Relaxed structures from a DFT study of interstitial F at the 30° Shockley partial in Si (Fd-3m)

They can include metastable forms and reference structures, such as a clean host or a free molecule. Learned potentials proposed many of the starting structures, and made any amorphous part.

The defect in the dipole's cell (FSi576, charge -1), relaxed in r2SCAN:
577
Lattice="20.5541 -18.8822 0.9265 19.5229 18.8822 -0.7957 0 0 15.3992" pbc="T T T"
Si 11.995 9.023 -0.313
Si 27.566 9.825 -0.269
Si 16.496 5.886 -0.156
Si 25.375 6.676 -0.191
Si 25.359 9.024 -0.192
Si 14.234 9.804 -0.2
Si 14.266 12.17 -0.172
Si 16.547 3.53 -0.09
Si 23.165 5.887 -0.14
Si 18.72 6.668 -0.132
Si 18.704 9.024 -0.143
Si 20.927 9.808 -0.141
Si 20.939 12.164 -0.106
Si 23.159 12.95 -0.133
Si 16.506 12.952 -0.112
Si 23.196 15.305 -0.062
Si 16.565 15.311 -0.034
Si 18.806 16.108 -0.014
Si 12.383 -0.415 0.149
Si 14.554 0.386 0.074
Si 21.115 0.39 0.051
Si 12.429 -2.781 0.274
Si 25.755 -2.729 0.256
Si 28.079 -6.664 0.415
Si 10.291 -6.035 0.438
Si 10.289 -3.726 0.442
Si 30.342 -5.92 0.546
Si 8.05 -6.726 0.556
Si 5.88 -2.775 0.675
Si 30.551 -3.605 0.89
Si 32.739 -2.73 0.939
Si 5.955 -0.395 0.855
Si 3.791 0.408 0.946
Si 39.551 -0.407 1.071
Si 37.359 0.398 1.124
Si 4.068 2.763 1.169
Si 32.838 -0.368 1.303
Si 6.337 3.526 1.251
Si 6.381 5.891 1.328
Si 33.114 3.608 1.43
Si 33.134 5.948 1.477
Si 8.631 6.643 1.524
Si 30.905 2.871 1.635
Si 28.697 6.716 1.597
Si 28.688 9.055 1.626
Si 10.887 9.809 1.601
Si 9.19 -0.625 1.723
Si 10.951 2.69 1.683
Si 13.135 5.874 1.682
Si 26.5 5.898 1.718
Si 15.357 9.026 1.738
Si 24.25 9.802 1.742
Si 24.34 2.75 1.83
Si 13.175 3.512 1.763
Si 26.54 3.544 1.761
Si 19.836 5.882 1.8
Si 15.365 6.665 1.755
Si 22.052 6.667 1.787
Si 22.034 9.019 1.78
Si 17.588 9.808 1.781
Si 17.61 12.167 1.816
Si 24.254 12.15 1.773
Si 19.838 12.954 1.829
Si 28.842 -0.381 1.91
Si 24.468 0.398 1.922
Si 17.674 2.742 1.855
Si 19.89 3.529 1.855
Si 19.89 15.311 1.906
Si 22.115 16.107 1.887
Si 15.599 -0.404 2.045
Si 22.265 -0.399 1.965
Si 11.25 0.365 2.046
Si 17.803 0.39 2.001
Si 17.964 -16.114 2.096
Si 20.192 -15.32 2.082
Si 20.181 -3.537 2.115
Si 15.731 -2.756 2.135
Si 22.397 -2.751 2.118
Si 20.243 -12.963 2.156
Si 15.824 -12.158 2.206
Si 22.474 -12.181 2.175
Si 15.826 -9.809 2.233
Si 22.491 -9.821 2.205
Si 18.043 -9.027 2.199
Si 18.021 -6.675 2.187
Si 24.708 -6.683 2.231
Si 13.576 -5.908 2.249
Si 20.238 -5.891 2.178
Si 13.533 -3.555 2.2
Si 26.895 -3.541 2.221
Si 11.388 -9.065 2.347
Si 24.724 -9.045 2.254
Si 26.94 -5.899 2.316
Si 9.173 -2.885 2.333
Si 30.895 0.612 2.256
Si 29.203 -9.858 2.411
Si 11.379 -6.726 2.374
Si 29.104 -2.694 2.426
Si 31.476 -6.697 2.514
Si 6.943 -5.956 2.5
Si 6.964 -3.618 2.55
Si 33.722 -5.924 2.683
Si 7.259 0.362 2.704
Si 33.837 -3.566 2.825
Si 36.074 -2.774 2.855
Si 2.719 -0.406 2.864
Si 0.528 0.399 2.916
Si 36.3 -0.413 3.051
Si 34.137 0.392 3.145
Si 7.482 2.702 3.159
Si 34.203 2.772 3.308
Si 32.027 6.717 3.419
Si 9.752 3.429 3.542
Si 29.787 3.714 3.525
Si 9.755 5.819 3.482
Si 29.786 6.024 3.532
Si 11.992 6.636 3.586
Si 12 9.011 3.551
Si 27.58 9.811 3.578
Si 14.315 2.731 3.727
Si 27.646 2.77 3.685
Si 16.49 5.882 3.695
Si 23.175 5.886 3.706
Si 18.715 6.666 3.718
Si 25.386 6.676 3.651
Si 18.703 9.023 3.707
Si 25.366 9.026 3.654
Si 14.236 9.801 3.658
Si 20.926 9.809 3.708
Si 14.266 12.168 3.695
Si 20.945 12.166 3.742
Si 23.167 12.953 3.714
Si 27.69 0.402 3.803
Si 21.018 2.744 3.785
Si 16.539 3.524 3.761
Si 23.225 3.533 3.755
Si 16.505 12.949 3.75
Si 23.217 15.31 3.784
Si 18.953 -0.397 3.916
Si 25.518 -0.398 3.887
Si 21.155 0.392 3.888
Si 16.584 15.306 3.85
Si 18.812 16.107 3.857
Si 21.278 -16.115 4.001
Si 16.888 -15.311 4.046
Si 23.521 -15.323 4.028
Si 19.059 -2.75 4.03
Si 14.443 0.383 3.953
Si 16.921 -12.956 4.114
Si 23.58 -12.964 4.103
Si 19.141 -12.172 4.09
Si 19.15 -9.816 4.121
Si 21.374 -9.035 4.127
Si 21.354 -6.679 4.111
Si 16.908 -5.894 4.113
Si 23.579 -5.899 4.14
Si 16.852 -3.542 4.058
Si 23.522 -3.543 4.065
Si 12.421 -2.777 4.13
Si 25.739 -2.742 4.102
Si 12.231 -0.432 4.053
Si 25.823 -12.192 4.17
Si 12.51 -9.833 4.243
Si 25.848 -9.825 4.193
Si 14.716 -9.03 4.168
Si 14.698 -6.681 4.162
Si 28.088 -9.046 4.309
Si 28.093 -6.669 4.264
Si 10.247 -5.915 4.295
Si 10.229 -3.554 4.306
Si 8.048 -6.725 4.407
Si 30.333 -5.858 4.378
Si 30.365 -3.472 4.352
Si 5.92 -2.793 4.518
Si 6.134 -0.432 4.643
Si 32.648 -2.731 4.688
Si 30.931 0.607 4.709
Si 3.927 0.39 4.751
Si 32.986 -0.397 5.033
Si 39.5 -0.406 4.965
Si 37.31 0.401 5.031
Si 4.087 2.754 5.009
Si 6.351 3.516 5.085
Si 6.39 5.884 5.169
Si 33.131 3.615 5.25
Si 33.14 5.953 5.322
Si 30.93 2.863 5.356
Si 8.636 6.641 5.37
Si 10.878 9.83 5.444
Si 10.924 2.675 5.549
Si 13.128 5.859 5.539
Si 28.692 6.724 5.492
Si 28.687 9.06 5.498
Si 13.16 3.494 5.62
Si 26.529 3.552 5.607
Si 19.837 5.883 5.646
Si 26.493 5.904 5.573
Si 15.36 6.655 5.608
Si 22.053 6.668 5.63
Si 15.357 9.017 5.591
Si 22.033 9.019 5.627
Si 17.59 9.801 5.633
Si 24.248 9.802 5.588
Si 24.25 12.149 5.626
Si 28.973 -0.359 5.659
Si 17.677 2.744 5.7
Si 24.333 2.75 5.686
Si 19.891 3.53 5.699
Si 17.616 12.16 5.668
Si 19.844 12.951 5.679
Si 22.133 16.107 5.733
Si 15.63 -0.404 5.849
Si 22.243 -0.4 5.84
Si 17.823 0.393 5.82
Si 24.437 0.397 5.809
Si 19.908 15.308 5.759
Si 20.187 -15.317 5.941
Si 17.959 -16.112 5.958
Si 20.24 -12.96 6.009
Si 22.471 -12.175 6.028
Si 18.018 -6.674 6.041
Si 20.235 -5.892 6.029
Si 13.538 -3.559 6.047
Si 20.174 -3.538 5.967
Si 15.734 -2.757 5.975
Si 22.388 -2.751 5.967
Si 11.097 0.345 5.995
Si 15.828 -12.154 6.052
Si 15.827 -9.806 6.083
Si 22.492 -9.816 6.056
Si 18.043 -9.026 6.05
Si 24.726 -9.036 6.105
Si 24.717 -6.674 6.078
Si 13.581 -5.91 6.091
Si 26.914 -3.515 6.056
Si 11.389 -9.067 6.172
Si 11.383 -6.731 6.175
Si 26.95 -5.88 6.155
Si 29.146 -2.683 6.153
Si 29.204 -9.86 6.259
Si 31.45 -6.672 6.338
Si 9.147 -2.873 6.311
Si 6.937 -5.959 6.354
Si 6.947 -3.622 6.429
Si 33.693 -5.903 6.531
Si 33.741 -3.534 6.628
Si 36.003 -2.764 6.691
Si 2.782 -0.405 6.664
Si 0.59 0.399 6.73
Si 7.095 0.391 6.658
Si 36.157 -0.399 6.938
Si 9.147 -0.621 6.968
Si 33.951 0.426 7.043
Si 7.453 2.721 7.03
Si 34.16 2.788 7.162
Si 9.748 5.825 7.336
Si 32.029 6.719 7.267
Si 9.737 3.438 7.398
Si 29.842 3.552 7.355
Si 29.827 5.912 7.372
Si 11.986 6.642 7.435
Si 11.994 9.019 7.391
Si 27.566 9.827 7.428
Si 27.648 2.779 7.523
Si 16.496 5.885 7.546
Si 25.371 6.683 7.498
Si 25.358 9.029 7.502
Si 14.231 9.807 7.502
Si 14.259 12.174 7.528
Si 27.829 0.434 7.587
Si 14.329 2.731 7.575
Si 21.006 2.744 7.635
Si 16.548 3.53 7.61
Si 23.211 3.538 7.601
Si 23.163 5.889 7.556
Si 18.721 6.667 7.568
Si 18.706 9.022 7.56
Si 20.929 9.807 7.56
Si 20.941 12.162 7.596
Si 23.16 12.949 7.568
Si 16.5 12.952 7.589
Si 23.2 15.304 7.643
Si 25.62 -0.39 7.706
Si 21.109 0.391 7.742
Si 16.561 15.311 7.672
Si 18.804 16.107 7.692
Si 21.293 -16.115 7.845
Si 12.383 -0.415 7.848
Si 18.908 -0.399 7.774
Si 14.555 0.386 7.773
Si 16.864 -15.315 7.9
Si 23.534 -15.325 7.869
Si 23.586 -12.966 7.947
Si 19.135 -12.174 7.942
Si 16.84 -3.54 7.909
Si 23.524 -3.536 7.906
Si 19.045 -2.751 7.878
Si 25.746 -2.739 7.934
Si 16.912 -12.958 7.965
Si 25.829 -12.197 8.014
Si 19.15 -9.817 7.971
Si 25.849 -9.828 8.039
Si 14.71 -9.033 8.018
Si 21.374 -9.033 7.977
Si 14.687 -6.684 8.014
Si 21.357 -6.676 7.959
Si 16.898 -5.893 7.964
Si 23.583 -5.893 7.985
Si 12.429 -2.781 7.973
Si 12.495 -9.817 8.094
Si 28.088 -6.665 8.105
Si 10.291 -6.035 8.137
Si 10.289 -3.726 8.141
Si 30.331 -3.449 8.125
Si 28.087 -9.044 8.155
Si 30.321 -5.839 8.216
Si 8.051 -6.725 8.254
Si 5.883 -2.775 8.377
Si 32.596 -2.713 8.542
Si 5.957 -0.395 8.556
Si 3.793 0.408 8.648
Si 39.551 -0.407 8.774
Si 37.359 0.398 8.826
Si 4.069 2.763 8.87
Si 32.823 -0.37 8.976
Si 6.338 3.526 8.951
Si 6.381 5.891 9.027
Si 33.114 3.614 9.126
Si 33.135 5.952 9.175
Si 8.63 6.644 9.224
Si 30.901 2.89 9.326
Si 28.695 6.724 9.293
Si 28.688 9.061 9.324
Si 10.877 9.831 9.287
Si 9.191 -0.626 9.424
Si 10.952 2.69 9.383
Si 26.52 3.577 9.437
Si 13.135 5.874 9.384
Si 26.492 5.922 9.409
Si 15.356 9.028 9.437
Si 24.251 9.801 9.442
Si 24.331 2.757 9.524
Si 13.175 3.512 9.465
Si 19.837 5.881 9.5
Si 15.365 6.666 9.456
Si 22.053 6.667 9.486
Si 22.035 9.019 9.48
Si 17.587 9.809 9.481
Si 24.256 12.149 9.474
Si 17.607 12.168 9.515
Si 19.836 12.954 9.53
Si 28.82 -0.353 9.589
Si 24.448 0.404 9.603
Si 17.674 2.742 9.555
Si 19.889 3.528 9.554
Si 19.888 15.311 9.608
Si 22.114 16.107 9.589
Si 15.6 -0.403 9.745
Si 22.251 -0.397 9.658
Si 11.251 0.365 9.746
Si 17.802 0.391 9.7
Si 17.965 -16.114 9.797
Si 20.192 -15.319 9.783
Si 20.168 -3.538 9.809
Si 15.731 -2.756 9.835
Si 22.377 -2.749 9.801
Si 20.243 -12.963 9.856
Si 15.824 -12.155 9.905
Si 22.474 -12.18 9.875
Si 15.826 -9.807 9.933
Si 22.49 -9.821 9.904
Si 18.042 -9.027 9.898
Si 18.02 -6.675 9.887
Si 24.708 -6.681 9.925
Si 13.576 -5.907 9.948
Si 20.237 -5.891 9.876
Si 13.533 -3.555 9.9
Si 26.882 -3.529 9.893
Si 29.097 -2.684 9.934
Si 30.885 0.629 9.922
Si 11.389 -9.062 10.047
Si 24.723 -9.043 9.952
Si 26.937 -5.89 9.998
Si 9.176 -2.886 10.034
Si 29.202 -9.858 10.106
Si 11.379 -6.725 10.074
Si 31.45 -6.67 10.169
Si 6.945 -5.957 10.2
Si 6.968 -3.619 10.252
Si 33.695 -5.907 10.369
Si 7.261 0.362 10.405
Si 33.737 -3.542 10.454
Si 36.008 -2.773 10.529
Si 2.719 -0.407 10.565
Si 0.528 0.399 10.617
Si 36.283 -0.417 10.744
Si 34.117 0.386 10.833
Si 7.483 2.703 10.859
Si 34.196 2.768 11.003
Si 32.028 6.721 11.119
Si 9.753 3.43 11.242
Si 29.784 3.731 11.217
Si 9.755 5.821 11.181
Si 29.785 6.037 11.23
Si 11.993 9.025 11.238
Si 11.989 6.646 11.283
Si 27.581 9.811 11.279
Si 27.63 0.486 11.424
Si 14.316 2.731 11.428
Si 27.623 2.833 11.36
Si 16.49 5.882 11.395
Si 23.174 5.888 11.407
Si 18.716 6.666 11.418
Si 25.385 6.679 11.355
Si 18.704 9.023 11.406
Si 25.366 9.028 11.356
Si 14.23 9.811 11.352
Si 20.927 9.808 11.409
Si 14.254 12.181 11.377
Si 20.945 12.165 11.441
Si 16.495 12.954 11.443
Si 23.168 12.951 11.415
Si 21.017 2.745 11.487
Si 16.54 3.524 11.462
Si 23.223 3.536 11.454
Si 16.544 15.313 11.527
Si 23.218 15.308 11.483
Si 18.786 16.107 11.547
Si 18.951 -0.397 11.616
Si 25.489 -0.38 11.573
Si 21.152 0.393 11.588
Si 21.278 -16.116 11.701
Si 16.882 -15.313 11.745
Si 23.521 -15.323 11.728
Si 23.488 -3.543 11.746
Si 19.06 -2.749 11.731
Si 14.444 0.383 11.654
Si 16.919 -12.957 11.813
Si 23.579 -12.964 11.803
Si 19.14 -12.173 11.79
Si 19.149 -9.817 11.82
Si 21.373 -9.036 11.826
Si 21.353 -6.679 11.81
Si 16.909 -5.893 11.813
Si 23.578 -5.899 11.835
Si 16.853 -3.541 11.76
Si 12.423 -2.777 11.831
Si 25.691 -2.73 11.752
Si 12.232 -0.432 11.754
Si 25.822 -12.192 11.869
Si 12.512 -9.83 11.943
Si 25.845 -9.825 11.89
Si 14.717 -9.028 11.867
Si 14.699 -6.68 11.862
Si 28.083 -6.67 11.945
Si 30.355 -3.473 11.866
Si 28.086 -9.047 12.004
Si 10.248 -5.915 11.996
Si 10.231 -3.554 12.006
Si 8.049 -6.725 12.108
Si 30.317 -5.854 12.051
Si 5.921 -2.794 12.218
Si 6.135 -0.432 12.343
Si 32.616 -2.723 12.375
Si 30.925 0.631 12.367
Si 3.928 0.391 12.45
Si 32.964 -0.395 12.728
Si 39.492 -0.407 12.661
Si 37.299 0.397 12.725
Si 4.088 2.755 12.709
Si 6.352 3.517 12.785
Si 33.129 3.616 12.948
Si 6.39 5.885 12.868
Si 30.924 2.875 13.05
Si 33.14 5.953 13.021
Si 8.636 6.644 13.069
Si 10.876 9.838 13.137
Si 10.924 2.676 13.249
Si 13.126 5.864 13.235
Si 28.693 6.724 13.196
Si 28.688 9.06 13.201
Si 28.896 -0.229 13.258
Si 13.159 3.497 13.318
Si 26.528 3.556 13.315
Si 19.839 5.883 13.347
Si 26.493 5.908 13.28
Si 15.358 6.658 13.305
Si 22.055 6.667 13.333
Si 15.354 9.021 13.284
Si 22.034 9.019 13.328
Si 17.587 9.804 13.329
Si 24.249 9.8 13.292
Si 24.25 12.147 13.327
Si 28.898 -2.547 13.372
Si 17.679 2.744 13.402
Si 24.331 2.756 13.388
Si 19.893 3.529 13.402
Si 17.612 12.164 13.36
Si 19.841 12.952 13.375
Si 19.898 15.309 13.447
Si 22.126 16.108 13.427
Si 22.239 -0.399 13.542
Si 17.826 0.392 13.523
Si 24.43 0.403 13.509
Si 20.183 -15.319 13.639
Si 15.632 -0.404 13.551
Si 17.954 -16.116 13.656
Si 20.238 -12.962 13.709
Si 22.469 -12.176 13.728
Si 18.019 -6.674 13.741
Si 20.236 -5.892 13.73
Si 13.54 -3.558 13.748
Si 20.177 -3.538 13.67
Si 26.808 -3.531 13.719
Si 15.737 -2.757 13.677
Si 22.391 -2.75 13.671
Si 11.097 0.346 13.695
Si 15.828 -12.154 13.751
Si 15.827 -9.806 13.783
Si 22.489 -9.817 13.755
Si 18.043 -9.026 13.75
Si 24.724 -9.04 13.804
Si 24.713 -6.677 13.778
Si 13.581 -5.91 13.791
Si 26.951 -5.893 13.844
Si 11.389 -9.067 13.873
Si 11.383 -6.731 13.875
Si 29.203 -9.855 13.955
Si 31.456 -6.657 14.017
Si 9.147 -2.873 14.011
Si 6.938 -5.96 14.054
Si 6.947 -3.623 14.129
Si 33.699 -5.904 14.229
Si 33.722 -3.539 14.321
Si 35.988 -2.763 14.387
Si 2.78 -0.405 14.361
Si 0.587 0.399 14.426
Si 7.095 0.392 14.358
Si 36.149 -0.399 14.635
Si 9.147 -0.621 14.667
Si 33.938 0.417 14.744
Si 7.453 2.721 14.729
F 29.933 -2.722 14.844
Si 34.152 2.782 14.863
Si 9.748 5.826 15.034
Si 32.029 6.716 14.968
Si 9.737 3.439 15.097
Si 29.847 3.542 15.062
Si 29.829 5.905 15.075
Si 11.986 6.644 15.132
Si 27.655 2.764 15.228
Si 27.831 0.411 15.3
Si 14.329 2.732 15.273
Si 21.01 2.743 15.338
Si 23.217 3.536 15.309
Si 25.616 -0.386 15.407
Si 21.292 -16.115 15.543
Si 18.913 -0.399 15.477
Si 16.859 -15.319 15.599
Si 23.533 -15.325 15.568
Si 23.585 -12.966 15.646
Si 19.134 -12.175 15.642
Si 16.845 -3.54 15.611
Si 23.532 -3.537 15.613
Si 19.052 -2.751 15.583
Si 16.91 -12.96 15.665
Si 25.829 -12.197 15.714
Si 19.15 -9.818 15.671
Si 25.848 -9.829 15.739
Si 14.71 -9.034 15.718
Si 21.375 -9.034 15.677
Si 14.688 -6.685 15.714
Si 21.359 -6.676 15.66
Si 16.899 -5.893 15.665
Si 23.587 -5.895 15.688
Si 12.495 -9.819 15.794
Si 28.088 -9.047 15.856
